Relaxed crystal structures

AlRuO4 (P21/c), relaxed in HSE06:
{"group": "P2_1/c", "cell": {"a": 5.335, "b": 4.482, "c": 5.35, "beta": 114.26}, "sites": [["Al", "2a", 0, 0, 0], ["Ru", "2d", 0.5, 0, 0.5], ["O", "4e", 0.1521, 0.1955, 0.3464], ["O", "4e", 0.3432, 0.6937, 0.65]]}
